Relaxed structures from a DFT study of gaseous SnMe4; name: tetramethyltin

They can include metastable forms and fragments. An ion may have rearranged or come apart. Learned potentials proposed many of the starting structures.

The cation of SnMe4 (4 C, 12 H and 1 Sn atoms, charge +1, doublet), relaxed in ωB97X-D3(BJ):
17
pbc="F F F"
Sn 0.134 0.04 0.415
C -0.402 2.065 0.619
H -1.483 2.198 0.482
H 0.15 2.685 -0.099
H -0.136 2.389 1.639
C -1.147 -1.435 1.197
H -0.931 -2.413 0.747
H -2.198 -1.165 1.029
H -0.971 -1.502 2.283
C 2.146 -0.45 0.043
H 2.23 -1.466 -0.367
H 2.601 0.275 -0.647
H 2.691 -0.412 1
C -0.639 -0.193 -1.986
H -1.69 0.066 -1.82
H 0.023 0.566 -2.419
H -0.376 -1.249 -2.116
